Relaxed surfaces of CrNb2N3 (P-62m)

Miller indices refer to the conventional cell with roughly a = 5.1 Å, c = 2.9 Å. A slab's termination, or an adsorbate's site, needn't be the most stable one. Unless it was free, the lattice is the bulk crystal's, which may come from another functional.

A (10-11) slab (20 Cr, 60 N and 40 Nb atoms), relaxed in r2SCAN:
120
Lattice="5.1109 0 0 0 21.1327 0 0 0 26.2615" pbc="T T F"
N 4.163 3.191 7.507
N 1.524 8.509 7.452
N 4.163 13.757 7.507
N 1.524 19.075 7.452
Nb 5.097 4.838 7.995
Nb 2.497 10.069 8.012
Nb 5.097 15.404 7.995
Nb 2.497 20.635 8.012
N 1.874 1.555 8.321
N 4.391 6.819 8.304
Cr 2.508 7.038 8.328
N 1.874 12.121 8.321
N 4.391 17.385 8.304
Cr 2.508 17.604 8.328
Cr 5.107 1.825 8.498
Cr 5.107 12.391 8.498
Nb 2.546 3.514 8.664
Nb 5.036 8.764 8.663
Nb 2.546 14.081 8.664
Nb 5.036 19.33 8.663
N 4.19 0.204 9.194
N 1.626 5.483 9.184
N 4.19 10.77 9.194
N 1.626 16.049 9.184
N 4.176 4.54 9.819
N 1.614 9.835 9.843
N 4.176 15.106 9.819
N 1.614 20.401 9.843
Nb 2.571 1.132 10.317
Nb 0.013 6.411 10.305
Nb 2.571 11.698 10.317
Nb 0.013 16.977 10.305
Cr 0.019 3.071 10.589
Cr 0.019 13.637 10.589
N 1.925 3.151 10.711
N 4.481 8.437 10.738
N 1.925 13.717 10.711
N 4.481 19.003 10.738
Cr 2.586 8.562 10.899
Cr 2.586 19.128 10.899
Nb 2.57 5.175 11.097
Nb 0.01 10.451 11.104
Nb 2.57 15.741 11.097
Nb 0.01 21.017 11.104
N 4.179 1.768 11.611
N 1.633 7.063 11.618
N 4.179 12.334 11.611
N 1.633 17.63 11.618
N 1.615 0.816 12.232
N 4.181 6.101 12.237
N 1.615 11.382 12.232
N 4.181 16.667 12.237
Nb 2.568 2.7 12.728
Nb 0.025 7.985 12.733
Nb 2.568 13.266 12.728
Nb 0.025 18.551 12.733
Cr 2.573 9.914 12.983
Cr 2.573 20.481 12.983
N 1.915 4.729 13.128
N 4.47 10.004 13.133
N 1.915 15.295 13.128
N 4.47 20.57 13.133
Cr 0.017 4.819 13.279
Cr 0.017 15.385 13.279
Nb 0.012 1.467 13.533
Nb 2.581 6.748 13.529
Nb 0.012 12.033 13.533
Nb 2.581 17.315 13.529
N 4.17 3.351 14.029
N 1.626 8.633 14.024
N 4.17 13.917 14.029
N 1.626 19.199 14.024
N 4.188 7.67 14.644
N 4.188 18.236 14.644
N 1.624 2.399 14.65
N 1.624 12.965 14.65
Nb 2.566 4.283 15.157
Nb 0.015 9.559 15.165
Nb 2.566 14.849 15.157
Nb 0.015 20.125 15.165
Cr 0.031 6.171 15.362
Cr 0.031 16.738 15.362
N 1.925 6.296 15.524
N 1.925 16.863 15.524
N 4.48 1.016 15.551
N 4.48 11.582 15.551
Cr 2.574 1.096 15.672
Cr 2.574 11.662 15.672
Nb 0.016 3.035 15.944
Nb 0.016 13.602 15.944
Nb 2.569 8.322 15.956
Nb 2.569 18.889 15.956
N 4.169 4.898 16.419
N 1.62 10.193 16.443
N 4.169 15.465 16.419
N 1.62 20.76 16.443
N 1.635 3.963 17.067
N 4.182 9.25 17.078
N 1.635 14.529 17.067
N 4.182 19.817 17.078
Nb 5.102 0.653 17.597
Nb 2.48 5.969 17.599
Nb 5.102 11.219 17.597
Nb 2.48 16.536 17.599
Cr 2.551 2.342 17.764
Cr 2.551 12.909 17.764
N 4.429 2.612 17.941
Cr 5.064 7.695 17.933
N 4.429 13.179 17.941
Cr 5.064 18.262 17.933
N 1.835 7.914 17.957
N 1.835 18.481 17.957
Nb 5.052 4.665 18.249
Nb 5.052 15.231 18.249
Nb 2.541 9.895 18.266
Nb 2.541 20.462 18.266
N 1.608 0.976 18.754
N 4.08 6.224 18.809
N 1.608 11.542 18.754
N 4.08 16.791 18.809

A (11-20) slab (16 Cr, 48 N and 32 Nb atoms), relaxed in r2SCAN with the first 48 atoms held:
96
Lattice="8.8523 0 0 0 11.5385 0 0 0 23.3979" pbc="T T F"
N 2.778 2.894 9.945
N 6.074 2.894 9.945
N 2.778 5.76 9.945
N 6.074 5.76 9.945
N 2.778 8.663 9.945
N 6.074 8.663 9.945
N 2.778 11.53 9.945
N 6.074 11.53 9.945
N 0 2.894 10.245
N 0 5.76 10.245
N 0 8.663 10.245
N 0 11.53 10.245
Nb 1.475 1.442 10.897
Nb 7.377 1.442 10.897
Cr 4.426 3.051 10.897
Nb 1.475 4.327 10.897
Nb 7.377 4.327 10.897
Cr 4.426 5.603 10.897
Nb 1.475 7.212 10.897
Nb 7.377 7.212 10.897
Cr 4.426 8.82 10.897
Nb 1.475 10.096 10.897
Nb 7.377 10.096 10.897
Cr 4.426 11.372 10.897
N 1.648 2.894 12.501
N 7.204 2.894 12.501
N 1.648 5.76 12.501
N 7.204 5.76 12.501
N 1.648 8.663 12.501
N 7.204 8.663 12.501
N 1.648 11.53 12.501
N 7.204 11.53 12.501
N 4.426 2.894 12.8
N 4.426 5.76 12.8
N 4.426 8.663 12.8
N 4.426 11.53 12.8
Nb 2.951 1.442 13.452
Nb 5.902 1.442 13.452
Cr 0 3.051 13.452
Nb 2.951 4.327 13.452
Nb 5.902 4.327 13.452
Cr 0 5.603 13.452
Nb 2.951 7.212 13.452
Nb 5.902 7.212 13.452
Cr 0 8.82 13.452
Nb 2.951 10.096 13.452
Nb 5.902 10.096 13.452
Cr 0 11.372 13.452
N 1.582 2.894 7.537
N 7.271 2.894 7.537
N 1.582 5.76 7.537
N 7.271 5.76 7.537
N 1.582 8.664 7.537
N 7.271 8.664 7.537
N 1.582 11.529 7.537
N 7.271 11.529 7.537
N 4.426 0.018 7.76
N 4.426 2.867 7.76
N 4.426 5.787 7.76
N 4.426 8.636 7.76
Nb 2.872 1.442 8.26
Nb 5.981 1.442 8.26
Cr 0 3.063 8.33
Nb 2.922 4.327 8.287
Nb 5.93 4.327 8.287
Cr 0 5.591 8.33
Nb 2.872 7.212 8.26
Nb 5.981 7.212 8.26
Cr 0 8.832 8.33
Nb 2.922 10.096 8.287
Nb 5.93 10.096 8.287
Cr 0 11.36 8.33
N 2.751 2.897 15.046
N 6.101 2.897 15.046
N 2.751 5.757 15.046
N 6.101 5.757 15.046
N 2.751 8.666 15.046
N 6.101 8.666 15.046
N 2.751 11.526 15.046
N 6.101 11.526 15.046
Nb 1.436 1.442 15.933
Nb 7.416 1.442 15.933
Cr 4.426 2.996 15.931
Cr 4.426 5.658 15.931
Nb 1.437 7.212 15.933
Nb 7.416 7.212 15.933
Cr 4.426 8.765 15.931
Cr 4.426 11.427 15.931
Nb 1.455 4.327 15.989
Nb 7.398 4.327 15.989
Nb 1.455 10.096 15.989
Nb 7.398 10.096 15.989
N 0 2.891 16.264
N 0 5.763 16.264
N 0 8.66 16.264
N 0 11.532 16.264

A (11-21) slab (24 Cr, 72 N and 48 Nb atoms), relaxed in r2SCAN with the first 48 atoms held:
144
Lattice="8.8523 0 0 0 15.415 0 0 0 25.4106" pbc="T T F"
Nb 2.951 3.239 11.216
Nb 5.902 3.239 11.216
Nb 1.475 7.093 11.216
Nb 7.377 7.093 11.216
Nb 2.951 10.946 11.216
Nb 5.902 10.946 11.216
Nb 1.475 14.8 11.216
Nb 7.377 14.8 11.216
N 2.778 1.102 11.466
N 6.074 1.102 11.466
N 1.648 4.943 11.454
N 7.204 4.943 11.454
N 2.778 8.81 11.466
N 6.074 8.81 11.466
N 1.648 12.65 11.454
N 7.204 12.65 11.454
N 0 0.904 11.69
N 4.426 4.744 11.678
N 0 8.611 11.69
N 4.426 12.452 11.678
Cr 0 4.194 12.062
Cr 0 11.902 12.062
Cr 4.426 0.589 12.282
Cr 4.426 8.296 12.282
Nb 1.475 1.544 13.128
Nb 7.377 1.544 13.128
Nb 2.951 5.398 13.128
Nb 5.902 5.398 13.128
Nb 1.475 9.252 13.128
Nb 7.377 9.252 13.128
Nb 2.951 13.106 13.128
Nb 5.902 13.106 13.128
N 2.778 3.248 13.367
N 6.074 3.248 13.367
N 1.648 7.115 13.378
N 7.204 7.115 13.378
N 2.778 10.956 13.367
N 6.074 10.956 13.367
N 1.648 14.823 13.378
N 7.204 14.823 13.378
N 0 3.05 13.591
N 4.426 6.917 13.602
N 0 10.757 13.591
N 4.426 14.624 13.602
Cr 4.426 2.5 13.975
Cr 4.426 10.207 13.975
Cr 0 6.602 14.195
Cr 0 14.309 14.195
N 1.721 0.681 7.54
N 7.132 0.681 7.54
Nb 1.428 2.747 7.548
Nb 7.425 2.747 7.548
Nb 2.99 6.633 7.513
Nb 5.863 6.633 7.513
N 1.721 8.388 7.54
N 7.132 8.388 7.54
Nb 1.428 10.454 7.548
Nb 7.425 10.454 7.548
Nb 2.99 14.34 7.513
Nb 5.863 14.34 7.513
N 2.73 4.534 7.58
N 6.122 4.534 7.58
N 2.73 12.241 7.58
N 6.122 12.241 7.58
N 4.426 0.338 7.93
N 0 4.199 7.945
N 4.426 8.046 7.93
N 0 11.907 7.945
Cr 0 0.119 8.271
Cr 0 7.827 8.271
Cr 4.426 4.061 8.405
Cr 4.426 11.769 8.405
Nb 2.963 1.059 9.302
Nb 5.889 1.059 9.302
Nb 1.464 4.926 9.298
Nb 7.388 4.926 9.298
Nb 2.963 8.766 9.302
Nb 5.889 8.766 9.302
Nb 1.464 12.633 9.298
Nb 7.388 12.633 9.298
N 2.766 6.633 9.547
N 6.086 6.633 9.547
N 2.766 14.341 9.547
N 6.086 14.341 9.547
N 1.663 2.793 9.571
N 7.189 2.793 9.571
N 1.663 10.501 9.571
N 7.189 10.501 9.571
N 4.426 2.623 9.73
N 0 6.481 9.708
N 4.426 10.33 9.73
N 0 14.188 9.708
Cr 4.426 5.897 10.147
Cr 4.426 13.605 10.147
Cr 0 2.288 10.369
Cr 0 9.996 10.369
Nb 2.946 7.579 15.049
Nb 5.906 7.579 15.049
Nb 2.946 15.287 15.049
Nb 5.906 15.287 15.049
Nb 1.487 3.735 15.054
Nb 7.366 3.735 15.054
Nb 1.487 11.443 15.054
Nb 7.366 11.443 15.054
N 1.626 1.555 15.28
N 7.226 1.555 15.28
N 2.808 5.415 15.289
N 6.044 5.415 15.289
N 1.626 9.262 15.28
N 7.226 9.262 15.28
N 2.808 13.122 15.289
N 6.044 13.122 15.289
N 4.426 1.359 15.51
N 0 5.23 15.495
N 4.426 9.067 15.51
N 0 12.937 15.495
Cr 0 0.813 15.988
Cr 0 8.52 15.988
Cr 4.426 4.778 16.146
Cr 4.426 12.485 16.146
Nb 2.927 2.085 16.932
Nb 5.926 2.085 16.932
Nb 1.487 5.932 16.916
Nb 7.366 5.932 16.916
Nb 2.927 9.792 16.932
Nb 5.926 9.792 16.932
Nb 1.487 13.639 16.916
Nb 7.366 13.639 16.916
N 1.658 3.733 17.188
N 7.194 3.733 17.188
N 2.772 7.589 17.206
N 6.081 7.589 17.206
N 1.658 11.441 17.188
N 7.194 11.441 17.188
N 2.772 15.296 17.206
N 6.081 15.296 17.206
N 4.426 3.257 17.412
N 0 7.195 17.35
N 4.426 10.965 17.412
N 0 14.903 17.35
Cr 0 2.981 17.637
Cr 4.426 6.851 17.644
Cr 0 10.688 17.637
Cr 4.426 14.558 17.644

A (22-41) slab (20 Cr, 60 N and 40 Nb atoms), relaxed in r2SCAN with the first 42 atoms held:
120
Lattice="8.8523 0 0 0 12.6198 0 0 0 26.0934" pbc="T T F"
Nb 1.475 2.921 11.177
Nb 7.377 2.921 11.177
N 0 4.496 11.161
Nb 2.951 9.231 11.177
Nb 5.902 9.231 11.177
N 4.426 10.806 11.161
Cr 4.426 4.088 11.694
Cr 0 10.398 11.694
N 1.648 0.961 12.063
N 7.204 0.961 12.063
N 2.778 7.271 12.063
N 6.074 7.271 12.063
N 4.426 0.84 12.337
Nb 1.475 5.559 12.345
Nb 7.377 5.559 12.345
N 0 7.15 12.337
Nb 2.951 11.869 12.345
Nb 5.902 11.869 12.345
Cr 0 0.719 12.997
Cr 4.426 7.029 12.997
N 1.648 3.582 13.224
N 7.204 3.582 13.224
N 2.778 9.892 13.224
N 6.074 9.892 13.224
Nb 2.951 1.886 13.514
Nb 5.902 1.886 13.514
N 4.426 3.461 13.498
Nb 1.475 8.196 13.514
Nb 7.377 8.196 13.514
N 0 9.771 13.498
Cr 0 3.053 14.03
Cr 4.426 9.363 14.03
N 1.648 6.236 14.399
N 7.204 6.236 14.399
N 2.778 12.546 14.399
N 6.074 12.546 14.399
Nb 2.951 4.524 14.682
Nb 5.902 4.524 14.682
N 4.426 6.115 14.673
Nb 1.475 10.834 14.682
Nb 7.377 10.834 14.682
N 0 12.425 14.673
N 1.629 2.788 7.455
N 7.224 2.788 7.455
N 2.798 9.098 7.455
N 6.055 9.098 7.455
Nb 2.934 1.391 7.813
Nb 5.919 1.391 7.813
N 4.426 2.844 7.818
Nb 1.492 7.701 7.813
Nb 7.36 7.701 7.813
N 0 9.154 7.818
Cr 0 2.787 8.341
Cr 4.426 9.097 8.341
N 1.654 5.733 8.505
N 7.198 5.733 8.505
N 2.772 12.042 8.505
N 6.081 12.042 8.505
Nb 2.904 3.999 8.783
Nb 5.948 3.999 8.783
N 4.426 5.496 8.849
Nb 1.522 10.309 8.783
Nb 7.33 10.309 8.783
N 0 11.805 8.849
Cr 0 5.181 9.338
Cr 4.426 11.491 9.338
N 2.787 2.016 9.768
N 6.066 2.016 9.768
N 1.64 8.326 9.768
N 7.213 8.326 9.768
Nb 1.47 0.257 10.02
Nb 7.383 0.257 10.02
N 0 1.867 9.996
Nb 2.957 6.567 10.02
Nb 5.896 6.567 10.02
N 4.426 8.176 9.996
Cr 4.426 1.787 10.698
Cr 0 8.096 10.698
N 2.771 4.609 10.871
N 6.081 4.609 10.871
N 1.655 10.919 10.871
N 7.197 10.919 10.871
Cr 0 6.004 15.274
Cr 4.426 12.314 15.274
N 2.785 2.544 15.552
N 6.067 2.544 15.552
N 1.641 8.854 15.552
N 7.211 8.854 15.552
N 0 2.42 15.823
N 4.426 8.73 15.823
Nb 1.489 0.856 15.852
Nb 7.364 0.856 15.852
Nb 2.938 7.165 15.852
Nb 5.915 7.165 15.852
Cr 4.426 1.935 16.333
Cr 0 8.245 16.333
N 2.642 5.157 16.773
N 6.211 5.157 16.773
N 1.785 11.467 16.773
N 7.068 11.467 16.773
Nb 1.388 3.471 17.037
Nb 7.464 3.471 17.037
Nb 3.038 9.781 17.037
Nb 5.814 9.781 17.037
Cr 4.426 4.961 17.544
Cr 0 11.271 17.544
N 1.654 1.623 17.894
N 7.198 1.623 17.894
N 2.772 7.932 17.894
N 6.08 7.932 17.894
N 0 4.765 18.021
N 4.426 11.074 18.021
N 4.426 1.345 18.116
Nb 1.452 6.306 18.108
Nb 7.4 6.306 18.108
N 0 7.655 18.116
Nb 2.974 12.616 18.108
Nb 5.878 12.616 18.108
Cr 0 0.933 18.558
Cr 4.426 7.243 18.558
